Relaxed structures: Si0.625Ge0.375/Si0.3125Ge0.6875 on Si(001)

Each layer is strained to the substrate's lattice, and an alloy is one quasirandom cell.

A superlattice of the two layers (Ge50Si46), relaxed in r2SCAN:
96
Lattice="7.682 0 0 0 7.682 0 0 0 33.7203" pbc="T T T"
Si 0.004 0.01 0.747
Ge 3.839 0.03 0.724
Si 0.035 3.833 0.718
Ge 3.804 3.811 0.696
Si 1.897 0.008 2.117
Si 5.786 0.027 2.105
Si 1.894 3.833 2.124
Ge 5.789 3.81 2.094
Si 1.907 1.914 3.487
Si 5.775 1.897 3.503
Si 1.908 5.767 3.468
Ge 5.773 5.785 3.504
Si 3.839 1.909 4.821
Si 3.804 5.769 4.836
Si 0.003 1.912 4.877
Si 0.038 5.767 4.884
Ge 3.834 0.001 6.245
Si 0.028 3.843 6.223
Ge 3.81 3.836 6.214
Si 0.007 7.677 6.25
Si 1.895 0.022 7.628
Si 1.894 3.818 7.626
Ge 5.787 3.874 7.622
Si 5.787 7.653 7.624
Si 1.903 1.916 8.987
Ge 5.779 1.895 9.015
Ge 1.931 5.765 9.009
Si 5.753 5.787 9.038
Ge 3.803 1.914 10.398
Si 3.858 5.772 10.405
Ge 0.04 1.915 10.457
Ge 7.664 5.769 10.461
Si 0.027 3.84 11.845
Ge 3.813 3.867 11.821
Ge 3.834 7.66 11.849
Si 0.011 0.003 11.87
Si 5.788 0.025 13.221
Ge 5.788 3.814 13.229
Si 1.896 3.851 13.24
Si 1.897 7.673 13.249
Si 1.912 1.922 14.59
Si 5.769 1.89 14.626
Si 1.901 5.761 14.612
Ge 5.781 5.793 14.633
Si 3.831 1.913 15.938
Si 0.011 1.912 15.983
Si 0.032 5.768 16.031
Si 3.81 5.769 15.962
Si 0.006 3.825 17.346
Ge 3.837 3.836 17.336
Si 0.034 0.015 17.375
Ge 3.803 0.006 17.359
Si 1.9 0.016 18.776
Ge 5.781 0.008 18.761
Ge 1.895 3.826 18.774
Ge 5.789 3.833 18.767
Ge 1.936 1.892 20.225
Ge 5.743 1.916 20.238
Ge 1.908 5.791 20.179
Ge 5.773 5.765 20.209
Si 3.836 1.916 21.644
Ge 3.83 5.763 21.634
Ge 0.002 1.891 21.681
Ge 0.01 5.793 21.664
Ge 3.835 0.026 23.07
Ge 3.831 3.813 23.067
Ge 0.007 3.851 23.09
Si 0.005 7.673 23.094
Ge 1.894 0.002 24.525
Ge 5.759 3.865 24.526
Ge 5.787 7.657 24.5
Ge 1.92 3.838 24.551
Si 1.886 1.915 25.94
Ge 5.801 1.911 25.945
Si 1.937 5.767 25.934
Si 5.745 5.772 25.937
Ge 3.813 1.911 27.313
Ge 0.003 5.765 27.337
Si 3.838 5.774 27.29
Si 0.031 1.915 27.361
Si 0.027 0.021 28.741
Si 0.006 3.818 28.719
Ge 3.839 3.874 28.713
Ge 3.812 7.65 28.743
Si 1.894 -0.001 30.14
Ge 5.789 0.007 30.143
Ge 1.894 3.842 30.146
Ge 5.792 3.834 30.14
Ge 1.937 1.888 31.573
Ge 5.744 1.921 31.614
Ge 1.895 5.794 31.565
Ge 5.787 5.761 31.588
Ge 0.014 1.913 33.045
Si 3.825 1.913 33
Ge 3.834 5.77 32.996
Ge 0.008 5.771 33.069
